Relaxed structures from a DFT study of NH3 adsorbed on α-cristobalite SiO2(101) with 4.9 Si-H per nm²

They can include metastable forms and reference structures, such as a clean host or a free molecule. Learned potentials proposed many of the starting structures, and made any amorphous part.

A slab (H19NO56Si32), relaxed in r2SCAN+rVV10 with the first 40 atoms held:
108
Lattice="12.8567 0 0 -2.0524 12.6918 0 0 0 25" pbc="T T F"
H 7.08 2.814 5
H 3.353 5.987 5
H -0.375 9.16 5
H 8.755 12.333 5
H 1.73 0.184 5.474
H 10.859 3.357 5.474
H 7.132 6.53 5.474
H 3.405 9.703 5.474
O 5.86 1.102 6.332
O 2.133 4.275 6.332
O 11.262 7.448 6.332
O 7.535 10.621 6.332
Si 6.589 2.542 6.355
Si 2.862 5.715 6.355
Si -0.866 8.888 6.355
Si 8.264 12.061 6.355
Si 2.254 0.294 6.843
O 9.267 0.518 6.773
Si 11.383 3.467 6.843
O 5.539 3.691 6.773
Si 7.656 6.64 6.843
O 1.812 6.864 6.773
Si 3.929 9.813 6.843
O 10.941 10.037 6.773
O 0 2.816 6.898
O 9.129 5.989 6.898
O 5.402 9.162 6.898
O 1.675 12.335 6.898
Si 5.232 0.017 7.345
O 2.383 1.84 7.29
Si 1.505 3.19 7.345
O 11.512 5.013 7.29
Si 10.634 6.363 7.345
O 7.785 8.186 7.29
Si 6.907 9.536 7.345
O 4.058 11.358 7.29
O 7.806 2.577 7.414
O 4.078 5.75 7.414
O 0.351 8.923 7.414
O 9.48 12.096 7.414
Si 9.103 1.718 7.845
Si 5.376 4.892 7.844
Si 1.649 8.066 7.847
Si 10.778 11.238 7.845
O 10.408 2.673 7.866
O 6.681 5.846 7.865
O 2.956 9.016 7.864
O -0.775 12.192 7.865
O 5.27 0.648 8.833
O 1.541 3.812 8.837
O 10.669 6.985 8.838
O 6.941 10.16 8.836
O 8.898 1.124 9.33
O 5.172 4.297 9.328
O 1.445 7.481 9.336
O 10.563 10.651 9.332
Si 4.711 0.331 10.313
O 0.236 2.074 10.299
Si 0.98 3.508 10.316
O 9.38 5.258 10.326
Si 10.117 6.695 10.324
O 5.673 8.43 10.336
Si 6.398 9.874 10.327
O 1.95 11.574 10.285
O 3.652 1.475 10.743
O -0.075 4.656 10.738
Si 9.507 1.264 10.819
Si 5.78 4.43 10.818
Si 2.062 7.62 10.825
O 9.069 7.844 10.752
O -0.181 10.147 10.839
Si -1.654 10.788 10.81
O 5.346 11.019 10.754
O 10.974 0.596 10.89
O 7.254 3.773 10.886
O 3.534 6.96 10.88
Si 12.482 0.988 11.335
O 9.656 2.813 11.26
Si 8.759 4.158 11.342
O 5.922 5.977 11.269
Si 5.039 7.332 11.346
O 2.196 9.158 11.293
O -1.535 12.332 11.272
O 5.915 0.38 11.394
O 2.181 3.532 11.398
O 11.333 6.732 11.396
O 7.617 9.92 11.39
Si 1.313 10.518 11.355
O 8.524 0.493 11.839
Si 3.496 2.679 11.821
O 4.796 3.642 11.824
Si -0.219 5.858 11.815
O 1.093 6.802 11.827
Si 8.916 9.054 11.822
O 10.241 9.984 11.833
Si 5.171 12.223 11.83
H 12.514 1.53 12.703
H 8.786 4.68 12.717
H 5.064 7.849 12.723
H 1.372 11.141 12.679
H -0.856 8.57 13.091
H 3.317 2.154 13.178
H -0.409 5.336 13.173
H 8.729 8.53 13.181
H 4.987 11.694 13.186
N -0.124 8.926 13.695
H 0.419 8.13 14.007
H -0.584 9.312 14.511

A slab (H19NO56Si32), relaxed in r2SCAN+rVV10 with the first 40 atoms held:
108
Lattice="12.8567 0 0 -2.0524 12.6918 0 0 0 25" pbc="T T F"
H 7.08 2.814 5
H 3.353 5.987 5
H -0.375 9.16 5
H 8.755 12.333 5
H 1.73 0.184 5.474
H 10.859 3.357 5.474
H 7.132 6.53 5.474
H 3.405 9.703 5.474
O 5.86 1.102 6.332
O 2.133 4.275 6.332
O 11.262 7.448 6.332
O 7.535 10.621 6.332
Si 6.589 2.542 6.355
Si 2.862 5.715 6.355
Si -0.866 8.888 6.355
Si 8.264 12.061 6.355
Si 2.254 0.294 6.843
O 9.267 0.518 6.773
Si 11.383 3.467 6.843
O 5.539 3.691 6.773
Si 7.656 6.64 6.843
O 1.812 6.864 6.773
Si 3.929 9.813 6.843
O 10.941 10.037 6.773
O 0 2.816 6.898
O 9.129 5.989 6.898
O 5.402 9.162 6.898
O 1.675 12.335 6.898
Si 5.232 0.017 7.345
O 2.383 1.84 7.29
Si 1.505 3.19 7.345
O 11.512 5.013 7.29
Si 10.634 6.363 7.345
O 7.785 8.186 7.29
Si 6.907 9.536 7.345
O 4.058 11.358 7.29
O 7.806 2.577 7.414
O 4.078 5.75 7.414
O 0.351 8.923 7.414
O 9.48 12.096 7.414
Si 9.104 1.719 7.845
Si 5.376 4.892 7.845
Si 1.649 8.065 7.843
Si 10.778 11.238 7.845
O 10.407 2.674 7.865
O 6.68 5.846 7.865
O 2.954 9.018 7.866
O -0.774 12.191 7.865
O 5.263 0.643 8.835
O 1.536 3.819 8.833
O 10.668 6.99 8.835
O 6.941 10.161 8.836
O 8.901 1.124 9.329
O 5.17 4.302 9.331
O 1.449 7.471 9.33
O 10.574 10.644 9.329
Si 4.697 0.38 10.323
O 0.225 2.108 10.319
Si 0.982 3.536 10.321
O 9.372 5.277 10.328
Si 10.114 6.712 10.323
O 5.633 8.445 10.316
Si 6.378 9.882 10.32
O 1.894 11.637 10.326
O 3.666 1.546 10.735
O -0.061 4.701 10.733
O 9.069 7.87 10.74
O 5.333 11.038 10.736
Si 9.51 1.273 10.819
Si 5.781 4.441 10.82
Si 2.055 7.631 10.818
Si -1.674 10.798 10.819
O 10.977 0.606 10.896
O 7.255 3.786 10.884
O 3.521 6.96 10.914
O -0.208 10.128 10.899
O 2.199 9.182 11.245
O -1.525 12.35 11.246
Si 12.485 1.002 11.341
O 9.656 2.825 11.251
Si 8.76 4.17 11.34
O 5.923 5.994 11.261
Si 5.037 7.346 11.343
Si 1.298 10.528 11.342
O 5.907 0.396 11.397
O 2.185 3.57 11.392
O 11.322 6.749 11.398
O 7.579 9.908 11.402
O 8.521 0.504 11.835
O 4.808 3.67 11.843
Si -0.227 5.89 11.823
O 1.079 6.852 11.843
Si 8.898 9.065 11.826
O 10.193 10.033 11.838
Si 5.166 12.236 11.822
Si 3.49 2.723 11.855
H 12.521 1.517 12.717
H 8.789 4.684 12.718
H 5.081 7.869 12.718
H 1.336 11.035 12.722
H 3.312 2.126 13.176
H -0.407 5.355 13.176
H 2.8 5.65 13.187
H 8.718 8.527 13.178
H 4.984 11.697 13.174
N 3.146 5.074 13.946
H 4.15 5.21 13.985
H 2.764 5.461 14.801

A slab (H19NO56Si32), relaxed in r2SCAN+rVV10 with the first 40 atoms held:
108
Lattice="12.8567 0 0 -2.0524 12.6918 0 0 0 25" pbc="T T F"
H 7.08 2.814 5
H 3.353 5.987 5
H -0.375 9.16 5
H 8.755 12.333 5
H 1.73 0.184 5.474
H 10.859 3.357 5.474
H 7.132 6.53 5.474
H 3.405 9.703 5.474
O 5.86 1.102 6.332
O 2.133 4.275 6.332
O 11.262 7.448 6.332
O 7.535 10.621 6.332
Si 6.589 2.542 6.355
Si 2.862 5.715 6.355
Si -0.866 8.888 6.355
Si 8.264 12.061 6.355
Si 2.254 0.294 6.843
O 9.267 0.518 6.773
Si 11.383 3.467 6.843
O 5.539 3.691 6.773
Si 7.656 6.64 6.843
O 1.812 6.864 6.773
Si 3.929 9.813 6.843
O 10.941 10.037 6.773
O 0 2.816 6.898
O 9.129 5.989 6.898
O 5.402 9.162 6.898
O 1.675 12.335 6.898
Si 5.232 0.017 7.345
O 2.383 1.84 7.29
Si 1.505 3.19 7.345
O 11.512 5.013 7.29
Si 10.634 6.363 7.345
O 7.785 8.186 7.29
Si 6.907 9.536 7.345
O 4.058 11.358 7.29
O 7.806 2.577 7.414
O 4.078 5.75 7.414
O 0.351 8.923 7.414
O 9.48 12.096 7.414
Si 9.104 1.719 7.845
Si 5.376 4.892 7.845
Si 1.65 8.066 7.843
Si 10.778 11.238 7.844
O 10.407 2.674 7.865
O 6.68 5.846 7.865
O 2.954 9.018 7.865
O -0.774 12.191 7.865
O 5.264 0.643 8.835
O 1.535 3.818 8.833
O 10.669 6.989 8.836
O 6.941 10.162 8.836
O 8.901 1.124 9.329
O 5.17 4.302 9.331
O 1.45 7.472 9.331
O 10.574 10.644 9.329
Si 4.698 0.378 10.322
O 0.224 2.107 10.32
Si 0.982 3.535 10.321
O 9.371 5.276 10.327
Si 10.113 6.711 10.323
O 5.632 8.444 10.311
Si 6.377 9.88 10.319
O 1.894 11.636 10.323
O 3.666 1.542 10.734
O -0.061 4.7 10.735
O 9.068 7.868 10.739
O 5.333 11.036 10.736
Si 9.509 1.272 10.819
Si 5.78 4.441 10.82
Si 2.054 7.633 10.819
Si -1.675 10.798 10.819
O 10.977 0.605 10.896
O 7.254 3.785 10.886
O 3.52 6.96 10.917
O -0.209 10.128 10.899
O 2.198 9.183 11.247
O -1.526 12.349 11.247
Si 12.484 1.001 11.341
O 9.655 2.824 11.251
Si 8.76 4.169 11.34
O 5.921 5.994 11.262
Si 5.037 7.347 11.343
Si 1.298 10.528 11.341
O 5.907 0.393 11.397
O 2.186 3.567 11.392
O 11.32 6.747 11.399
O 7.578 9.905 11.402
O 8.52 0.502 11.835
O 4.806 3.67 11.843
Si -0.228 5.89 11.824
O 1.077 6.853 11.842
Si 8.897 9.063 11.826
O 10.191 10.033 11.837
Si 5.166 12.234 11.822
Si 3.49 2.72 11.853
H 12.52 1.517 12.717
H 8.79 4.684 12.717
H 5.087 7.877 12.715
H 1.335 11.039 12.72
H 2.884 5.615 13.088
H 3.313 2.127 13.177
H -0.408 5.355 13.178
H 8.718 8.525 13.178
H 4.984 11.694 13.173
N 3.168 5.112 13.922
H 4.175 5.201 13.99
H 2.772 5.612 14.71
